Relaxed surfaces of GeAl12 (R-3)

Miller indices refer to the conventional cell with roughly a = 10.2 Å, c = 6.9 Å. A slab's termination, or an adsorbate's site, needn't be the most stable one. Unless it was free, the lattice is the bulk crystal's, which may come from another functional.

A (13-41) slab with F added as an adsorbate (48 Al, 1 F and 4 Ge atoms), relaxed in r2SCAN with the first 26 atoms held:
53
Lattice="7.4919 0 0 2.7429 12.0396 0 0 0 20.9048" pbc="T T F"
Ge 3.237 9.275 5.602
Al 7.476 0.06 5.722
Al 4.805 0.96 5.733
Al 2.125 1.909 5.745
Al 6.944 2.813 5.734
Al 4.294 3.739 5.749
Al 1.626 4.687 5.718
Al 6.431 5.583 5.731
Al 3.772 6.493 5.709
Al 8.555 7.419 5.748
Al 5.899 8.339 5.705
Al 8.038 10.209 5.744
Al 5.404 11.17 5.735
Al 3.177 0.66 8.037
Al 4.287 8.062 8.03
Al 9.137 8.989 8.045
Al 6.427 9.885 8.04
Al 3.779 10.823 8.032
Al 8.625 11.758 8.037
Al 0.512 1.553 8.06
Al 5.324 2.487 8.072
Al 2.674 3.444 8.07
Ge 7.49 4.359 8.123
Al 4.804 5.293 8.068
Al 2.171 6.237 8.07
Al 6.956 7.146 8.067
Al 1.567 0.33 10.328
Al 6.399 1.27 10.335
Al 3.749 2.19 10.343
Al 5.346 6.819 10.349
Al 7.524 8.662 10.322
Al 4.82 9.58 10.328
Al 9.684 10.515 10.325
Ge 7.024 11.49 10.253
Al 1.072 3.107 10.358
Al 5.854 4.049 10.354
Al 3.208 4.98 10.361
Al 8.049 5.926 10.361
Al 2.708 7.743 10.368
Al 7.42 0.041 12.649
Al 2.126 1.851 12.638
Al 6.916 2.793 12.643
Al 4.269 3.699 12.645
Al 5.921 8.398 12.64
Al 8.029 10.28 12.612
Al 1.575 4.65 12.663
Al 6.435 5.603 12.657
Al 8.582 7.495 12.705
Al 3.214 9.334 12.699
Al 5.351 11.148 12.656
Ge 3.738 6.533 12.795
Al 4.773 0.948 13.326
F 4.775 0.982 15.002

A (13-41) slab with F added as an adsorbate (48 Al, 1 F and 4 Ge atoms), relaxed in r2SCAN with the first 26 atoms held:
53
Lattice="7.4919 0 0 2.7429 12.0396 0 0 0 20.9048" pbc="T T F"
Ge 3.237 9.275 5.602
Al 7.476 0.06 5.722
Al 4.805 0.96 5.733
Al 2.125 1.909 5.745
Al 6.944 2.813 5.734
Al 4.294 3.739 5.749
Al 1.626 4.687 5.718
Al 6.431 5.583 5.731
Al 3.772 6.493 5.709
Al 8.555 7.419 5.748
Al 5.899 8.339 5.705
Al 8.038 10.209 5.744
Al 5.404 11.17 5.735
Al 3.177 0.66 8.037
Al 4.287 8.062 8.03
Al 9.137 8.989 8.045
Al 6.427 9.885 8.04
Al 3.779 10.823 8.032
Al 8.625 11.758 8.037
Al 0.512 1.553 8.06
Al 5.324 2.487 8.072
Al 2.674 3.444 8.07
Ge 7.49 4.359 8.123
Al 4.804 5.293 8.068
Al 2.171 6.237 8.07
Al 6.956 7.146 8.067
Al 1.588 0.312 10.324
Al 6.428 1.263 10.31
Al 3.754 2.2 10.327
Al 1.106 3.103 10.339
Al 7.505 8.637 10.334
Al 4.807 9.58 10.335
Al 9.679 10.515 10.331
Ge 7.012 11.398 10.276
Al 5.852 4.068 10.423
Al 3.234 4.975 10.389
Al 8.058 5.915 10.354
Al 5.345 6.805 10.378
Al 2.688 7.758 10.377
Al 7.034 2.727 12.571
Al 7.442 0.046 12.664
Al 4.833 0.985 12.68
Al 2.172 1.837 12.659
Al 1.609 4.648 12.661
Al 6.489 5.59 12.721
Al 8.42 7.542 12.733
Al 5.807 8.384 12.664
Al 3.151 9.441 12.728
Al 7.994 10.275 12.675
Al 5.344 11.134 12.685
Al 4.278 3.678 12.753
Ge 3.425 6.854 12.8
F 5.255 4.823 13.899

A (13-41) slab (48 Al and 4 Ge atoms), relaxed in r2SCAN with the first 26 atoms held:
52
Lattice="7.4919 0 0 2.7429 12.0396 0 0 0 20.9048" pbc="T T F"
Ge 3.237 9.275 5.602
Al 7.476 0.06 5.722
Al 4.805 0.96 5.733
Al 2.125 1.909 5.745
Al 6.944 2.813 5.734
Al 4.294 3.739 5.749
Al 1.626 4.687 5.718
Al 6.431 5.583 5.731
Al 3.772 6.493 5.709
Al 8.555 7.419 5.748
Al 5.899 8.339 5.705
Al 8.038 10.209 5.744
Al 5.404 11.17 5.735
Al 3.177 0.66 8.037
Al 4.287 8.062 8.03
Al 9.137 8.989 8.045
Al 6.427 9.885 8.04
Al 3.779 10.823 8.032
Al 8.625 11.758 8.037
Al 0.512 1.553 8.06
Al 5.324 2.487 8.072
Al 2.674 3.444 8.07
Ge 7.49 4.359 8.123
Al 4.804 5.293 8.068
Al 2.171 6.237 8.07
Al 6.956 7.146 8.067
Al 1.576 0.328 10.334
Al 6.425 1.281 10.334
Al 3.738 2.218 10.339
Al 7.527 8.654 10.329
Al 4.818 9.576 10.334
Al 9.682 10.517 10.334
Ge 7.006 11.453 10.268
Al 1.07 3.107 10.368
Al 5.857 4.053 10.364
Al 3.213 4.983 10.366
Al 8.054 5.92 10.365
Al 5.35 6.818 10.353
Al 2.711 7.742 10.372
Al 7.447 0.032 12.672
Al 4.796 0.956 12.675
Al 2.119 1.849 12.663
Al 6.93 2.801 12.676
Al 4.268 3.711 12.68
Al 1.584 4.642 12.671
Al 6.44 5.595 12.669
Al 8.59 7.466 12.708
Al 5.928 8.388 12.652
Al 3.217 9.322 12.703
Al 8.052 10.233 12.66
Al 5.357 11.126 12.687
Ge 3.744 6.526 12.803

A (0001) slab (48 Al and 4 Ge atoms), relaxed in r2SCAN:
52
Lattice="10.2344 0 0 5.1172 8.8632 0 0 0 20.846" pbc="T T F"
Ge 0 0 6.75
Al 7.478 0.686 6.922
Al 1.973 2.044 6.922
Al 5.901 6.133 6.922
Al 4.732 1.36 6.973
Al 9.425 2.756 6.958
Al 6.69 3.418 6.973
Al 3.929 4.085 6.973
Al 11.404 4.75 6.956
Al 8.646 5.475 6.956
Al 13.37 6.784 6.958
Al 10.653 7.501 6.956
Al 7.909 8.186 6.958
Al 1.544 0.456 9.25
Al 9.068 1.109 9.25
Al 6.328 1.803 9.278
Al 3.515 2.481 9.278
Al 11.014 3.146 9.282
Al 8.247 3.853 9.299
Al 5.509 4.579 9.278
Al 13.008 5.215 9.299
Ge 10.234 5.909 9.297
Al 7.452 6.615 9.282
Al 4.74 7.298 9.25
Al 12.237 7.965 9.282
Al 9.448 8.658 9.299
Al 5.903 0.205 11.547
Ge 5.117 2.954 11.549
Al 2.343 3.648 11.547
Al 7.105 5.01 11.547
Al 3.115 0.898 11.564
Al 10.612 1.565 11.596
Al 7.899 2.249 11.564
Al 9.843 4.284 11.568
Al 4.337 5.717 11.564
Al 11.837 6.382 11.568
Al 9.023 7.06 11.568
Al 6.284 7.754 11.596
Al 13.808 8.407 11.596
Al 7.443 0.677 13.888
Al 4.699 1.362 13.89
Al 1.982 2.079 13.888
Al 9.451 2.731 13.924
Al 6.705 3.388 13.89
Al 3.947 4.113 13.89
Al 11.422 4.778 13.873
Al 8.661 5.445 13.873
Al 5.927 6.107 13.888
Al 13.379 6.819 13.924
Al 10.619 7.503 13.873
Al 7.874 8.177 13.924
Ge 0 0 14.096

A (0001) slab with F added as an adsorbate (48 Al, 1 F and 4 Ge atoms), relaxed in r2SCAN with the first 26 atoms held:
53
Lattice="10.2344 0 0 5.1172 8.8632 0 0 0 20.846" pbc="T T F"
Ge 0 0 5.5
Al 7.478 0.686 5.672
Al 4.732 1.36 5.723
Al 1.973 2.044 5.672
Al 9.425 2.756 5.708
Al 6.69 3.418 5.723
Al 3.929 4.085 5.723
Al 11.404 4.75 5.706
Al 8.646 5.475 5.706
Al 5.901 6.133 5.672
Al 13.37 6.784 5.708
Al 10.653 7.501 5.706
Al 7.909 8.186 5.708
Al 1.544 0.456 8
Al 9.068 1.109 8
Al 6.328 1.803 8.028
Al 3.515 2.481 8.028
Al 11.014 3.146 8.032
Al 8.247 3.853 8.049
Al 5.509 4.579 8.028
Al 13.008 5.215 8.049
Ge 10.234 5.909 8.047
Al 7.452 6.615 8.032
Al 4.74 7.298 8
Al 12.237 7.965 8.032
Al 9.448 8.658 8.049
Al 5.944 0.197 10.27
Al 7.917 2.248 10.297
Ge 5.138 3.011 10.278
Al 2.352 3.653 10.31
Al 9.857 4.284 10.331
Al 7.119 5.029 10.321
Al 4.34 5.738 10.319
Al 11.838 6.369 10.317
Al 9.064 7.036 10.312
Al 13.799 8.4 10.348
Al 3.088 0.887 10.359
Al 10.627 1.56 10.365
Al 6.3 7.752 10.373
Al 4.794 1.437 12.492
Al 7.37 0.709 12.603
Al 6.758 3.428 12.62
Al 3.939 4.115 12.646
Al 8.696 5.426 12.641
Al 5.929 6.128 12.641
Al 10.58 7.516 12.618
Al 2.021 2.119 12.684
Al 9.475 2.687 12.653
Al 11.391 4.737 12.656
Al 13.26 6.727 12.667
Al 7.91 8.129 12.707
Ge 14.925 8.717 12.798
F 2.218 0.645 13.839

A (0001) slab with F added as an adsorbate (48 Al, 1 F and 4 Ge atoms), relaxed in r2SCAN with the first 26 atoms held:
53
Lattice="10.2344 0 0 5.1172 8.8632 0 0 0 20.846" pbc="T T F"
Ge 0 0 5.5
Al 7.478 0.686 5.672
Al 4.732 1.36 5.723
Al 1.973 2.044 5.672
Al 9.425 2.756 5.708
Al 6.69 3.418 5.723
Al 3.929 4.085 5.723
Al 11.404 4.75 5.706
Al 8.646 5.475 5.706
Al 5.901 6.133 5.672
Al 13.37 6.784 5.708
Al 10.653 7.501 5.706
Al 7.909 8.186 5.708
Al 1.544 0.456 8
Al 9.068 1.109 8
Al 6.328 1.803 8.028
Al 3.515 2.481 8.028
Al 11.014 3.146 8.032
Al 8.247 3.853 8.049
Al 5.509 4.579 8.028
Al 13.008 5.215 8.049
Ge 10.234 5.909 8.047
Al 7.452 6.615 8.032
Al 4.74 7.298 8
Al 12.237 7.965 8.032
Al 9.448 8.658 8.049
Al 5.898 0.234 10.324
Al 3.123 0.906 10.325
Al 10.617 1.564 10.34
Al 7.923 2.236 10.3
Ge 5.108 2.906 10.279
Al 2.335 3.641 10.303
Al 9.848 4.292 10.315
Al 7.092 5.02 10.297
Al 4.339 5.735 10.302
Al 11.833 6.394 10.316
Al 9.023 7.061 10.316
Al 6.285 7.758 10.336
Al 13.804 8.409 10.345
Al 7.441 0.687 12.613
Al 1.995 2.075 12.612
Al 9.467 2.738 12.643
Al 6.691 3.369 12.577
Al 3.944 4.087 12.583
Al 11.423 4.793 12.612
Al 8.655 5.424 12.609
Al 5.92 6.109 12.609
Al 10.604 7.517 12.607
Al 7.881 8.175 12.634
Al 13.382 6.801 12.653
Ge 10.199 0.001 12.766
Al 4.691 1.358 13.24
F 4.742 1.377 14.916

A (0001) slab (48 Al and 4 Ge atoms), relaxed in r2SCAN with the first 26 atoms held:
52
Lattice="10.2344 0 0 5.1172 8.8632 0 0 0 20.846" pbc="T T F"
Ge 0 0 5.5
Al 7.478 0.686 5.672
Al 4.732 1.36 5.723
Al 1.973 2.044 5.672
Al 9.425 2.756 5.708
Al 6.69 3.418 5.723
Al 3.929 4.085 5.723
Al 11.404 4.75 5.706
Al 8.646 5.475 5.706
Al 5.901 6.133 5.672
Al 13.37 6.784 5.708
Al 10.653 7.501 5.706
Al 7.909 8.186 5.708
Al 1.544 0.456 8
Al 9.068 1.109 8
Al 6.328 1.803 8.028
Al 3.515 2.481 8.028
Al 11.014 3.146 8.032
Al 8.247 3.853 8.049
Al 5.509 4.579 8.028
Al 13.008 5.215 8.049
Ge 10.234 5.909 8.047
Al 7.452 6.615 8.032
Al 4.74 7.298 8
Al 12.237 7.965 8.032
Al 9.448 8.658 8.049
Al 5.916 0.209 10.316
Al 3.101 0.892 10.316
Al 10.613 1.57 10.339
Al 7.907 2.242 10.315
Ge 5.115 2.955 10.332
Al 2.344 3.636 10.316
Al 9.844 4.292 10.328
Al 7.095 5.016 10.315
Al 4.337 5.73 10.314
Al 11.828 6.379 10.327
Al 9.029 7.055 10.329
Al 6.288 7.749 10.339
Al 13.801 8.406 10.339
Al 7.447 0.687 12.626
Al 4.703 1.357 12.645
Al 1.987 2.068 12.627
Al 6.701 3.395 12.648
Al 3.943 4.109 12.647
Al 11.428 4.78 12.629
Al 8.659 5.44 12.631
Al 5.912 6.104 12.625
Al 10.615 7.51 12.632
Al 9.453 2.739 12.657
Al 13.369 6.818 12.658
Al 7.877 8.171 12.662
Ge 10.23 0.001 12.751
